Relaxed structures from a DFT study of these cases:
- MoCl5 adsorbed on a full inhibitor layer of butanal (bound by butanal → C4H7O* + ½ H2; 3.8 per nm²) on bare Ru(0001)
- the reaction MoCl5 → MoCl4* + Cl* at a full inhibitor layer of butanal (bound by butanal → C4H7O* + ½ H2; 3.8 per nm²) on bare Ru(0001)
- the reaction [C4H7O]* + MoCl5 → Cl* + [C4H7O]MoCl4* at a full inhibitor layer of butanal (bound by butanal → C4H7O* + ½ H2; 3.8 per nm²) on bare Ru(0001)
- the reaction MoCl5 → MoCl5* (between the inhibitors) at a full inhibitor layer of butanal (bound by butanal → C4H7O* + ½ H2; 3.8 per nm²) on bare Ru(0001)
- MoCl5 adsorbed on a full inhibitor layer of butanal (bound by butanal → C4H7O* + ½ H2; 3.8 per nm²), less one molecule per cell, on bare Ru(0001)
- the reaction MoCl5 → MoCl4* + Cl* at a full inhibitor layer of butanal (bound by butanal → C4H7O* + ½ H2; 3.8 per nm²), less one molecule per cell, on bare Ru(0001)

They can include metastable forms and reference structures, such as a clean host or a free molecule. Learned potentials proposed many of the starting structures, and made any amorphous part.

A slab (C24Cl5H42MoO6Ru100, net moment 1.8 μB), relaxed in r2SCAN+rVV10 with the first 50 atoms held:
178
Lattice="13.485 0 0 -6.7425 11.6784 0 0 0 27.5" pbc="T T F"
Ru 0 1.557 6
Ru 2.697 1.557 6
Ru 5.394 1.557 6
Ru 8.091 1.557 6
Ru 10.788 1.557 6
Ru -1.349 3.893 6
Ru 1.348 3.893 6
Ru 4.045 3.893 6
Ru 6.742 3.893 6
Ru 9.439 3.893 6
Ru -2.697 6.229 6
Ru 0 6.229 6
Ru 2.697 6.229 6
Ru 5.394 6.229 6
Ru 8.091 6.229 6
Ru -4.046 8.564 6
Ru -1.349 8.564 6
Ru 1.348 8.564 6
Ru 4.045 8.564 6
Ru 6.742 8.564 6
Ru -5.394 10.9 6
Ru -2.697 10.9 6
Ru 0 10.9 6
Ru 2.697 10.9 6
Ru 5.394 10.9 6
Ru 1.348 0.779 8.126
Ru 4.045 0.779 8.126
Ru 6.742 0.779 8.126
Ru 9.439 0.779 8.126
Ru 12.136 0.779 8.126
Ru 0 3.114 8.126
Ru 2.697 3.114 8.126
Ru 5.394 3.114 8.126
Ru 8.091 3.114 8.126
Ru 10.788 3.114 8.126
Ru -1.349 5.45 8.126
Ru 1.348 5.45 8.126
Ru 4.045 5.45 8.126
Ru 6.742 5.45 8.126
Ru 9.439 5.45 8.126
Ru -2.697 7.786 8.126
Ru 0 7.786 8.126
Ru 2.697 7.786 8.126
Ru 5.394 7.786 8.126
Ru 8.091 7.786 8.126
Ru -4.046 10.121 8.126
Ru -1.349 10.121 8.126
Ru 1.348 10.121 8.126
Ru 4.045 10.121 8.126
Ru 6.742 10.121 8.126
Ru 2.687 1.558 10.234
Ru 5.4 1.55 10.249
Ru 8.084 1.56 10.24
Ru 10.802 1.554 10.225
Ru 9.437 3.877 10.245
Ru 5.395 6.213 10.246
Ru 8.07 6.237 10.238
Ru -1.349 8.559 10.236
Ru 4.041 8.564 10.243
Ru -2.691 10.882 10.234
Ru -0.013 10.905 10.246
Ru 2.695 10.891 10.231
Ru 5.388 10.898 10.247
Ru -0.002 1.559 10.266
Ru -1.348 3.883 10.269
Ru 1.345 3.89 10.256
Ru 4.043 3.884 10.254
Ru 6.731 3.891 10.294
Ru -2.702 6.237 10.262
Ru 0.003 6.218 10.254
Ru 2.683 6.231 10.263
Ru -4.055 8.557 10.276
Ru 1.344 8.554 10.256
Ru 6.747 8.552 10.251
Ru -5.408 10.893 10.268
Ru 4.003 0.73 12.311
Ru 9.402 0.736 12.325
Ru 1.359 0.773 12.3
Ru 6.771 0.783 12.295
Ru 12.151 0.787 12.278
Ru 2.755 3.113 12.295
Ru 5.327 3.097 12.329
Ru 8.141 3.102 12.293
Ru 10.726 3.109 12.316
Ru -1.374 5.44 12.275
Ru 1.314 5.433 12.33
Ru 4.036 5.447 12.28
Ru 9.427 5.45 12.276
Ru 0.012 7.768 12.302
Ru 2.709 7.8 12.309
Ru 8.097 7.765 12.343
Ru -4.066 10.109 12.292
Ru -1.318 10.117 12.3
Ru 1.358 10.12 12.267
Ru 6.673 10.133 12.326
Ru 4.102 10.154 12.276
Ru -0.031 3.094 12.372
Ru 6.718 5.413 12.387
Ru -2.669 7.763 12.364
Ru 5.319 7.757 12.359
O 3.918 2.812 14.103
O 9.426 2.849 14.112
H 3.16 8.477 14.125
O 5.234 9.963 14.09
C 2.857 0.613 14.224
H 1.875 1.165 14.225
H 8.972 5.467 14.244
C 7.995 6.057 14.207
H -0.252 7.98 14.203
C -1.285 8.524 14.179
C 8.407 0.616 14.284
H 7.395 1.092 14.336
O 0.992 5.218 14.333
O 8.094 7.369 14.338
C 4.08 7.821 14.271
O -1.234 9.822 14.322
H -4.09 10.078 14.289
C 3.975 1.492 14.379
C 9.508 1.524 14.368
C 5.241 8.644 14.397
H 1.335 10.134 14.423
C 0.83 3.918 14.482
H -1.205 5.903 14.548
C -0.422 3.262 14.564
C 6.814 5.351 14.586
C -2.373 7.686 14.566
H -1.292 3.906 14.667
H 3.562 5.738 14.74
H 12.425 1.191 14.75
H 7.167 3.22 14.767
H 1.72 3.365 14.793
H 6.075 6.054 14.947
H 4.803 1.182 15.014
H 10.374 1.213 14.951
H -3.212 8.194 15.034
H 6.068 8.324 15.033
C -3.931 10.975 14.963
C 1.764 10.978 15.022
H -2.842 5.668 15.172
C -1.997 6.358 15.169
C 3.783 6.694 15.246
H 2.822 10.731 15.161
C -0.539 1.971 15.339
C 6.801 4.055 15.368
H -2.952 10.777 15.402
H 0.456 1.572 15.536
H 1.719 7.293 15.505
H -6.028 10.962 15.519
H 5.757 3.827 15.605
H 4.642 6.511 15.894
C -5.046 10.891 15.996
C 2.592 7.071 16.123
H -0.052 11.157 16.18
C 1.012 10.991 16.346
H 8.692 4.259 16.411
H 11.242 2.631 16.526
H -4.997 9.939 16.526
C 7.631 4.149 16.649
C -1.437 6.491 16.585
H -0.557 7.139 16.597
H 1.798 0.024 16.722
C -1.255 2.184 16.67
H 2.833 7.95 16.728
H 2.336 6.247 16.788
H 1.127 10.04 16.869
H 8.13 0.11 16.991
H -1.14 5.516 16.976
H 12.106 1.239 17.203
H -0.667 2.849 17.305
Cl 2.344 2.907 17.268
H 7.508 3.25 17.257
H 7.324 5 17.26
H -2.184 6.918 17.258
Cl 5.057 1.147 17.679
Cl 4.568 5.055 18.321
Mo 4.168 2.888 18.857
Cl 6.024 2.87 20.262
Cl 2.73 2.442 20.511

A slab (C24Cl5H42MoO6Ru100, net moment 1.8 μB), relaxed in r2SCAN+rVV10 with the first 50 atoms held:
178
Lattice="13.485 0 0 -6.7425 11.6784 0 0 0 27.5" pbc="T T F"
Ru 0 1.557 6
Ru 2.697 1.557 6
Ru 5.394 1.557 6
Ru 8.091 1.557 6
Ru 10.788 1.557 6
Ru -1.349 3.893 6
Ru 1.348 3.893 6
Ru 4.045 3.893 6
Ru 6.742 3.893 6
Ru 9.439 3.893 6
Ru -2.697 6.229 6
Ru 0 6.229 6
Ru 2.697 6.229 6
Ru 5.394 6.229 6
Ru 8.091 6.229 6
Ru -4.046 8.564 6
Ru -1.349 8.564 6
Ru 1.348 8.564 6
Ru 4.045 8.564 6
Ru 6.742 8.564 6
Ru -5.394 10.9 6
Ru -2.697 10.9 6
Ru 0 10.9 6
Ru 2.697 10.9 6
Ru 5.394 10.9 6
Ru 1.348 0.779 8.126
Ru 4.045 0.779 8.126
Ru 6.742 0.779 8.126
Ru 9.439 0.779 8.126
Ru 12.136 0.779 8.126
Ru 0 3.114 8.126
Ru 2.697 3.114 8.126
Ru 5.394 3.114 8.126
Ru 8.091 3.114 8.126
Ru 10.788 3.114 8.126
Ru -1.349 5.45 8.126
Ru 1.348 5.45 8.126
Ru 4.045 5.45 8.126
Ru 6.742 5.45 8.126
Ru 9.439 5.45 8.126
Ru -2.697 7.786 8.126
Ru 0 7.786 8.126
Ru 2.697 7.786 8.126
Ru 5.394 7.786 8.126
Ru 8.091 7.786 8.126
Ru -4.046 10.121 8.126
Ru -1.349 10.121 8.126
Ru 1.348 10.121 8.126
Ru 4.045 10.121 8.126
Ru 6.742 10.121 8.126
Ru 2.681 1.559 10.235
Ru 8.081 1.56 10.24
Ru 10.801 1.553 10.225
Ru 1.349 3.888 10.244
Ru 9.436 3.88 10.249
Ru -0.001 6.221 10.24
Ru 5.398 6.212 10.246
Ru 8.071 6.236 10.241
Ru -1.354 8.558 10.238
Ru 4.038 8.567 10.238
Ru -2.693 10.885 10.234
Ru -0.014 10.907 10.246
Ru 2.695 10.892 10.232
Ru 5.386 10.897 10.249
Ru -0.002 1.548 10.256
Ru 5.397 1.552 10.252
Ru -1.352 3.885 10.269
Ru 4.042 3.885 10.255
Ru 6.729 3.891 10.294
Ru -2.697 6.233 10.278
Ru 2.692 6.232 10.255
Ru -4.051 8.556 10.281
Ru 1.343 8.555 10.254
Ru 6.747 8.553 10.251
Ru -5.407 10.891 10.275
Ru 3.994 0.742 12.314
Ru 9.402 0.741 12.325
Ru 1.356 0.778 12.31
Ru 6.769 0.782 12.298
Ru 12.152 0.777 12.277
Ru 2.749 3.126 12.292
Ru 5.322 3.104 12.33
Ru 8.142 3.102 12.292
Ru 10.731 3.113 12.312
Ru -1.293 5.443 12.305
Ru 4.025 5.448 12.285
Ru 9.429 5.449 12.282
Ru 1.293 5.453 12.3
Ru 0.011 7.778 12.293
Ru 2.703 7.795 12.306
Ru 5.317 7.759 12.349
Ru 8.097 7.764 12.345
Ru -4.066 10.111 12.295
Ru -1.323 10.117 12.298
Ru 1.355 10.119 12.268
Ru 4.096 10.149 12.281
Ru 6.672 10.132 12.326
Ru -0.054 3.072 12.38
Ru 6.724 5.413 12.387
Ru -2.664 7.76 12.381
O 3.876 2.848 14.101
O 9.335 2.853 14.122
O 0.112 5.316 14.067
H 3.132 8.426 14.141
O 5.195 9.926 14.106
C 2.828 0.652 14.222
H 1.849 1.219 14.218
C 7.983 6.05 14.212
C 8.362 0.601 14.264
H 7.341 1.068 14.313
H 8.957 5.459 14.252
O 8.082 7.363 14.337
C 4.06 7.773 14.252
H -0.343 7.972 14.305
C -1.341 8.53 14.252
O -1.266 9.84 14.309
H -4.158 10.133 14.292
C 3.939 1.535 14.386
C 9.441 1.534 14.376
C 0.291 4.018 14.412
C 5.213 8.606 14.399
H 1.312 10.116 14.421
C -0.787 3.125 14.53
H -1.776 3.593 14.542
C 6.798 5.356 14.594
H 3.76 5.617 14.616
C -2.485 7.769 14.618
H 7.131 3.225 14.82
H 12.379 1.016 14.922
H 1.251 3.789 14.876
H 6.068 6.074 14.943
H -3.341 8.374 14.899
H 4.765 1.23 15.027
H 10.304 1.239 14.972
H 6.042 8.285 15.032
C -3.963 11.02 14.968
C 1.727 10.971 15.013
H -2.859 5.673 15.09
C 3.788 6.584 15.163
H 1.64 6.861 15.196
H 2.787 10.738 15.162
C -0.655 1.902 15.4
C 6.76 4.074 15.395
H -2.978 10.807 15.385
H 0.402 1.665 15.53
H -1.277 6.248 15.526
C -2.327 6.54 15.492
H 5.71 3.859 15.619
H -6.048 11.017 15.561
H 4.587 6.475 15.899
C 2.468 6.761 15.903
C -5.059 10.948 16.022
H -0.097 11.147 16.16
C 0.968 10.991 16.334
H 8.633 4.3 16.466
H 2.276 5.898 16.542
H 2.505 7.655 16.531
H -5 9.999 16.558
H 1.8 0.087 16.738
H 11.157 2.428 16.699
C 7.568 4.196 16.688
C 12.209 2.138 16.775
C -2.84 6.835 16.901
H -3.906 7.075 16.882
H 1.087 10.048 16.868
H 8.077 0.12 16.972
Cl 2.362 2.981 17.054
H -0.739 2.935 17.293
H 7.431 3.312 17.316
H 7.253 5.063 17.273
H -2.311 7.684 17.341
H 12.275 1.238 17.39
H -2.697 5.973 17.554
Cl 5.056 1.231 17.675
Cl 4.471 5.113 18.37
Mo 4.039 2.928 18.812
Cl 2.439 2.417 20.293
Cl 5.736 2.881 20.4

A slab (C24Cl5H42MoO6Ru100, net moment 2.3 μB), relaxed in r2SCAN+rVV10 with the first 50 atoms held:
178
Lattice="13.485 0 0 -6.7425 11.6784 0 0 0 27.5" pbc="T T F"
Ru 0 1.557 6
Ru 2.697 1.557 6
Ru 5.394 1.557 6
Ru 8.091 1.557 6
Ru 10.788 1.557 6
Ru -1.349 3.893 6
Ru 1.348 3.893 6
Ru 4.045 3.893 6
Ru 6.742 3.893 6
Ru 9.439 3.893 6
Ru -2.697 6.229 6
Ru 0 6.229 6
Ru 2.697 6.229 6
Ru 5.394 6.229 6
Ru 8.091 6.229 6
Ru -4.046 8.564 6
Ru -1.349 8.564 6
Ru 1.348 8.564 6
Ru 4.045 8.564 6
Ru 6.742 8.564 6
Ru -5.394 10.9 6
Ru -2.697 10.9 6
Ru 0 10.9 6
Ru 2.697 10.9 6
Ru 5.394 10.9 6
Ru 1.348 0.779 8.126
Ru 4.045 0.779 8.126
Ru 6.742 0.779 8.126
Ru 9.439 0.779 8.126
Ru 12.136 0.779 8.126
Ru 0 3.114 8.126
Ru 2.697 3.114 8.126
Ru 5.394 3.114 8.126
Ru 8.091 3.114 8.126
Ru 10.788 3.114 8.126
Ru -1.349 5.45 8.126
Ru 1.348 5.45 8.126
Ru 4.045 5.45 8.126
Ru 6.742 5.45 8.126
Ru 9.439 5.45 8.126
Ru -2.697 7.786 8.126
Ru 0 7.786 8.126
Ru 2.697 7.786 8.126
Ru 5.394 7.786 8.126
Ru 8.091 7.786 8.126
Ru -4.046 10.121 8.126
Ru -1.349 10.121 8.126
Ru 1.348 10.121 8.126
Ru 4.045 10.121 8.126
Ru 6.742 10.121 8.126
Ru 10.794 1.548 10.245
Ru 5.388 1.556 10.243
Ru 8.091 1.555 10.244
Ru 4.042 3.887 10.227
Ru -0.008 6.23 10.219
Ru 8.089 6.225 10.228
Ru 6.743 8.546 10.239
Ru -1.352 8.563 10.236
Ru 4.034 8.571 10.242
Ru -5.394 10.898 10.246
Ru -0.021 10.902 10.24
Ru 2.689 1.546 10.261
Ru -0.006 1.557 10.281
Ru -1.349 3.873 10.266
Ru 1.343 3.89 10.255
Ru 6.737 3.892 10.279
Ru 9.436 3.89 10.252
Ru -2.709 6.227 10.269
Ru 2.694 6.242 10.268
Ru 5.39 6.217 10.25
Ru -4.047 8.556 10.257
Ru 1.363 8.553 10.263
Ru -2.695 10.898 10.254
Ru 2.709 10.896 10.253
Ru 5.376 10.904 10.256
Ru 1.351 0.765 12.293
Ru 6.766 0.773 12.279
Ru 9.377 0.78 12.333
Ru 12.102 0.764 12.338
Ru 2.747 3.112 12.278
Ru 5.314 3.131 12.298
Ru 8.129 3.116 12.286
Ru 10.773 3.125 12.28
Ru -1.334 5.422 12.292
Ru 4.04 5.445 12.261
Ru 9.448 5.431 12.283
Ru 1.287 5.485 12.28
Ru 8.077 7.735 12.304
Ru 0.001 7.787 12.266
Ru 5.37 7.761 12.27
Ru -4.057 10.116 12.277
Ru -1.341 10.11 12.288
Ru 1.337 10.12 12.266
Ru 4.073 10.101 12.325
Ru 6.764 10.109 12.254
Ru 3.986 0.75 12.407
Ru 0.018 3.089 12.401
Ru 6.697 5.412 12.386
Ru -2.682 7.762 12.364
Ru 2.706 7.761 12.471
O 3.932 3.127 14.043
O -0.029 5.615 14.008
H 6.956 1.075 14.113
C 8.046 0.694 14.205
O 8.676 3.006 14.3
C 0.517 4.429 14.316
C 7.751 6.033 14.289
O 7.924 7.352 14.264
C 3.931 8.286 14.265
C -1.449 8.491 14.288
O -1.348 9.803 14.274
C 4.205 1.85 14.397
H -0.486 7.925 14.404
O 4.253 9.617 14.364
H 0.949 10.251 14.388
H 2.204 1.176 14.491
H 8.656 5.413 14.459
H 4.798 7.627 14.459
Cl 7.448 10.289 14.501
C 3.244 0.841 14.572
C -0.188 3.264 14.644
C 6.487 5.466 14.612
C -2.643 7.8 14.607
Cl 11.677 0.686 14.735
C 8.814 1.787 14.686
H 1.553 4.476 14.654
C 2.659 7.82 14.688
H -1.267 3.375 14.751
H -3.487 8.454 14.822
H 5.155 1.735 14.918
H 5.783 6.251 14.865
H 6.593 3.338 15.009
H -3.054 5.69 14.989
H 1.995 8.623 14.998
C 1.367 11.09 14.991
H 3.246 5.826 15.238
H 2.405 10.847 15.204
H 1.527 6.195 15.41
H 9.516 1.605 15.502
C 6.305 4.26 15.511
C -2.593 6.557 15.475
C 2.525 6.596 15.548
H 0.391 1.401 15.639
H -1.551 6.269 15.631
H -2.259 11.089 15.566
C 0.496 2.478 15.74
H 1.567 2.702 15.713
H 5.24 4.178 15.733
H -3.953 10.734 15.692
C -3.233 11.55 15.7
Mo 5.45 10.301 16.005
H -0.46 11.482 16.096
C 0.564 11.161 16.285
H 8.167 4.398 16.621
H 9.158 7.089 16.674
Cl 6.016 8.145 16.736
C 7.092 4.402 16.814
C -3.276 6.826 16.814
H 0.533 10.192 16.786
H 7.78 0.192 16.967
C 2.679 6.919 17.037
C 3.448 0.59 17.051
H 4.214 1.368 17.12
C -0.072 2.923 17.088
H 2.474 1.049 17.217
H -1.125 2.645 17.172
H 0.007 4.008 17.203
H 6.843 5.335 17.323
H 3.656 7.338 17.268
H 1.924 7.645 17.347
H -2.793 7.658 17.333
Cl 3.606 10.496 17.403
H 6.866 3.574 17.49
H -3.221 5.948 17.461
H 2.536 6.011 17.628
Cl 6.855 11.243 17.6
H 0.46 2.445 17.91
H -3.129 11.556 17.861

A slab (C24H42O6Ru100), relaxed in r2SCAN+rVV10 with the first 50 atoms held:
172
Lattice="13.485 0 0 -6.7425 11.6784 0 0 0 25" pbc="T T F"
Ru 0 1.557 6
Ru 2.697 1.557 6
Ru 5.394 1.557 6
Ru 8.091 1.557 6
Ru 10.788 1.557 6
Ru -1.349 3.893 6
Ru 1.348 3.893 6
Ru 4.045 3.893 6
Ru 6.742 3.893 6
Ru 9.439 3.893 6
Ru -2.697 6.229 6
Ru 0 6.229 6
Ru 2.697 6.229 6
Ru 5.394 6.229 6
Ru 8.091 6.229 6
Ru -4.046 8.564 6
Ru -1.349 8.564 6
Ru 1.348 8.564 6
Ru 4.045 8.564 6
Ru 6.742 8.564 6
Ru -5.394 10.9 6
Ru -2.697 10.9 6
Ru 0 10.9 6
Ru 2.697 10.9 6
Ru 5.394 10.9 6
Ru 1.348 0.779 8.126
Ru 4.045 0.779 8.126
Ru 6.742 0.779 8.126
Ru 9.439 0.779 8.126
Ru 12.136 0.779 8.126
Ru 0 3.114 8.126
Ru 2.697 3.114 8.126
Ru 5.394 3.114 8.126
Ru 8.091 3.114 8.126
Ru 10.788 3.114 8.126
Ru -1.349 5.45 8.126
Ru 1.348 5.45 8.126
Ru 4.045 5.45 8.126
Ru 6.742 5.45 8.126
Ru 9.439 5.45 8.126
Ru -2.697 7.786 8.126
Ru 0 7.786 8.126
Ru 2.697 7.786 8.126
Ru 5.394 7.786 8.126
Ru 8.091 7.786 8.126
Ru -4.046 10.121 8.126
Ru -1.349 10.121 8.126
Ru 1.348 10.121 8.126
Ru 4.045 10.121 8.126
Ru 6.742 10.121 8.126
Ru 5.389 1.561 10.245
Ru 10.783 1.559 10.234
Ru 1.35 3.887 10.24
Ru 9.447 3.88 10.246
Ru -2.695 6.232 10.245
Ru 0.006 6.216 10.233
Ru 5.395 6.212 10.235
Ru 8.074 6.236 10.228
Ru 6.75 8.549 10.245
Ru -1.353 8.563 10.24
Ru 1.342 8.558 10.248
Ru 4.037 8.564 10.248
Ru 0.002 10.897 10.225
Ru 5.391 10.893 10.246
Ru 8.093 1.544 10.255
Ru -0.001 1.564 10.279
Ru 2.688 1.555 10.256
Ru -1.35 3.884 10.272
Ru 4.043 3.884 10.25
Ru 6.731 3.905 10.256
Ru 2.683 6.236 10.25
Ru -4.065 8.572 10.268
Ru -5.39 10.883 10.272
Ru -2.706 10.895 10.255
Ru 2.681 10.901 10.289
Ru 1.323 0.736 12.3
Ru 4.064 0.811 12.294
Ru 6.743 0.807 12.263
Ru 12.132 0.781 12.28
Ru 2.706 3.105 12.312
Ru 5.386 3.117 12.277
Ru 8.061 3.091 12.265
Ru 10.768 3.098 12.337
Ru -1.372 5.446 12.276
Ru 1.369 5.447 12.301
Ru 4.054 5.42 12.272
Ru 9.452 5.437 12.284
Ru -2.681 7.806 12.288
Ru 2.71 7.791 12.304
Ru 8.109 7.767 12.333
Ru -1.282 10.139 12.274
Ru 1.276 10.125 12.317
Ru 4.098 10.131 12.276
Ru 6.667 10.116 12.314
Ru 9.412 0.742 12.393
Ru 0.018 3.092 12.382
Ru 6.74 5.394 12.376
Ru -0.067 7.747 12.362
Ru 5.31 7.734 12.36
Ru -4.066 10.147 12.39
H 9.219 5.463 14.131
C 8.158 5.996 14.107
O -0.192 9.929 14.112
O 5.324 9.922 14.085
C -1.254 7.723 14.243
H -2.238 8.289 14.2
H 3.202 8.396 14.199
O 4.084 0.797 14.343
C 10.472 1.471 14.314
C 1.276 3.909 14.264
O 1.35 5.219 14.319
O 8.177 7.288 14.341
C 4.146 7.775 14.281
H 1.616 0.16 14.374
H 11.434 0.906 14.423
O 10.558 2.79 14.352
H 8.201 3.286 14.367
H 2.262 3.351 14.365
C -0.13 8.602 14.375
C 5.32 8.593 14.356
C -4.498 10.92 14.415
C 7.096 5.13 14.518
H -1.735 5.622 14.52
C -3.115 11.261 14.476
C 9.29 0.726 14.604
C 0.102 3.167 14.588
H -0.753 3.791 14.832
H 3.734 5.683 14.778
H 8.434 1.337 14.878
H -2.419 10.52 14.886
H 6.547 3.109 14.998
C 7.432 3.755 15.022
H 6.151 8.234 14.966
H 0.689 8.301 15.03
H -0.277 1.087 15.147
H 6.318 5.632 15.078
C -1.343 6.484 15.103
H 7.509 9.569 15.172
H 1.823 10.465 15.159
H 3.58 10.623 15.186
C 4.004 6.63 15.267
H -0.343 6.189 15.422
C 2.645 11.136 15.417
C 0.234 1.98 15.52
H -4.336 9.07 15.457
C -4.995 9.941 15.454
H 1.291 1.71 15.608
H 4.967 6.476 15.757
H 1.972 7.017 15.895
H -3.291 6.932 15.956
C -2.278 6.69 16.292
C 2.965 6.949 16.337
C 8.047 3.785 16.421
H 8.975 4.361 16.416
H -1.385 2.59 16.82
H 8.278 2.778 16.775
H 3.199 7.894 16.833
C -5.057 10.56 16.85
C -0.323 2.345 16.896
H -2.325 5.791 16.909
H -1.925 7.515 16.916
H -5.798 11.359 16.895
C 2.588 11.455 16.913
H 7.356 4.249 17.129
H 2.933 6.161 17.091
H -4.092 10.981 17.142
H 8.381 0.25 17.177
H 10.137 0.456 17.199
H 0.193 3.218 17.303
H 2.683 10.545 17.51
H -0.211 1.523 17.607
H -5.335 9.805 17.589

A slab (C24Cl5H42MoO6Ru100, net moment 1.5 μB), relaxed in r2SCAN+rVV10 with the first 50 atoms held:
178
Lattice="13.485 0 0 -6.7425 11.6784 0 0 0 27.5" pbc="T T F"
Ru 0 1.557 6
Ru 2.697 1.557 6
Ru 5.394 1.557 6
Ru 8.091 1.557 6
Ru 10.788 1.557 6
Ru -1.349 3.893 6
Ru 1.348 3.893 6
Ru 4.045 3.893 6
Ru 6.742 3.893 6
Ru 9.439 3.893 6
Ru -2.697 6.229 6
Ru 0 6.229 6
Ru 2.697 6.229 6
Ru 5.394 6.229 6
Ru 8.091 6.229 6
Ru -4.046 8.564 6
Ru -1.349 8.564 6
Ru 1.348 8.564 6
Ru 4.045 8.564 6
Ru 6.742 8.564 6
Ru -5.394 10.9 6
Ru -2.697 10.9 6
Ru 0 10.9 6
Ru 2.697 10.9 6
Ru 5.394 10.9 6
Ru 1.348 0.779 8.126
Ru 4.045 0.779 8.126
Ru 6.742 0.779 8.126
Ru 9.439 0.779 8.126
Ru 12.136 0.779 8.126
Ru 0 3.114 8.126
Ru 2.697 3.114 8.126
Ru 5.394 3.114 8.126
Ru 8.091 3.114 8.126
Ru 10.788 3.114 8.126
Ru -1.349 5.45 8.126
Ru 1.348 5.45 8.126
Ru 4.045 5.45 8.126
Ru 6.742 5.45 8.126
Ru 9.439 5.45 8.126
Ru -2.697 7.786 8.126
Ru 0 7.786 8.126
Ru 2.697 7.786 8.126
Ru 5.394 7.786 8.126
Ru 8.091 7.786 8.126
Ru -4.046 10.121 8.126
Ru -1.349 10.121 8.126
Ru 1.348 10.121 8.126
Ru 4.045 10.121 8.126
Ru 6.742 10.121 8.126
Ru 5.396 1.543 10.25
Ru 10.783 1.562 10.226
Ru 4.047 3.88 10.237
Ru 9.448 3.879 10.249
Ru -2.69 6.24 10.246
Ru 5.398 6.224 10.241
Ru 8.076 6.232 10.229
Ru -4.046 8.561 10.241
Ru -1.352 8.565 10.237
Ru 4.037 8.561 10.246
Ru 6.749 8.552 10.247
Ru 5.389 10.896 10.234
Ru -0.009 1.568 10.268
Ru 2.697 1.557 10.251
Ru 8.089 1.555 10.257
Ru -1.348 3.888 10.266
Ru 1.348 3.888 10.256
Ru 6.737 3.903 10.251
Ru 0.006 6.223 10.251
Ru 2.689 6.238 10.265
Ru 1.348 8.563 10.254
Ru -5.388 10.884 10.263
Ru -2.707 10.893 10.26
Ru -0.005 10.911 10.252
Ru 2.681 10.907 10.253
Ru 1.337 0.729 12.295
Ru 6.738 0.78 12.294
Ru 12.123 0.78 12.266
Ru 2.722 3.104 12.298
Ru 5.388 3.099 12.287
Ru 8.064 3.108 12.275
Ru 10.762 3.087 12.325
Ru -1.366 5.446 12.279
Ru 1.33 5.439 12.32
Ru 4.053 5.411 12.275
Ru 6.769 5.428 12.345
Ru 9.458 5.463 12.264
Ru 0.029 7.784 12.299
Ru 2.71 7.803 12.319
Ru 8.109 7.793 12.315
Ru -1.318 10.123 12.313
Ru 1.352 10.131 12.277
Ru 4.084 10.145 12.258
Ru 6.656 10.117 12.306
Ru 9.39 0.739 12.366
Ru 4.028 0.768 12.354
Ru -0.01 3.091 12.376
Ru -2.657 7.769 12.351
Ru 5.314 7.753 12.372
Ru -4.091 10.18 12.352
H 9.24 5.718 14.11
C 8.166 6.179 14.138
O 5.294 10.001 14.053
H 1.506 0.453 14.172
H 8.372 3.438 14.216
H -0.166 7.982 14.157
C -1.24 8.478 14.153
H 3.181 8.533 14.16
C -4.405 11.332 14.168
C 10.338 1.368 14.318
O 10.502 2.687 14.298
Cl 4.296 3.9 14.258
O 1.169 5.196 14.326
H -1.032 5.816 14.341
O 8.112 7.461 14.344
C 4.099 7.89 14.326
O -1.246 9.765 14.339
C 1.032 3.89 14.419
C 5.284 8.68 14.373
C 3.587 0.413 14.455
H 11.247 0.758 14.494
C 7.182 5.232 14.516
C -2.267 7.569 14.539
C 9.104 0.72 14.578
C -0.173 3.188 14.621
H 1.944 3.308 14.594
H 8.271 1.372 14.825
H -1.065 3.779 14.78
H -2.323 11.496 14.827
H -0.488 1.045 14.926
C 7.666 3.886 14.968
C -1.801 6.226 15.037
H 6.114 8.348 14.998
H -4.422 9.346 15.01
H 7.518 10.141 15.023
H 3.155 10.453 14.986
H 6.834 3.2 15.095
H -2.615 5.504 15.078
H 6.344 5.636 15.075
H 3.122 6.126 15.091
H -3.1 8.011 15.082
H 1.39 10.564 15.112
C -4.9 10.305 15.201
C 2.334 11.088 15.323
O 3.313 1.453 15.352
C 3.838 6.878 15.418
C -0.12 1.926 15.463
H 0.926 1.712 15.695
H 4.757 6.36 15.693
H 9.496 4.367 16.048
Cl 6.066 1.084 16.213
C 8.513 3.938 16.243
C -1.112 6.303 16.4
H -0.23 6.944 16.356
H 2.327 8.08 16.415
H 11.539 2.324 16.576
H 8.656 2.935 16.648
H -0.789 5.315 16.731
C 3.272 7.581 16.652
C -4.656 10.681 16.658
C -0.897 2.091 16.766
Mo 4.122 2.358 16.782
C 2.473 11.318 16.832
H -3.591 10.778 16.868
H -5.139 11.619 16.935
H 8.007 4.538 16.999
H 3.964 8.335 17.036
H 10.186 0.09 17.054
H -1.799 6.713 17.145
H 8.433 0.301 17.203
Cl 2.222 3.677 17.244
H -5.052 9.894 17.304
H 12.638 1.174 17.358
H -0.468 2.893 17.367
H 3.082 6.847 17.436
H 2.404 10.374 17.374
Cl 5.438 4.139 17.452
Cl 3.842 1.158 18.671
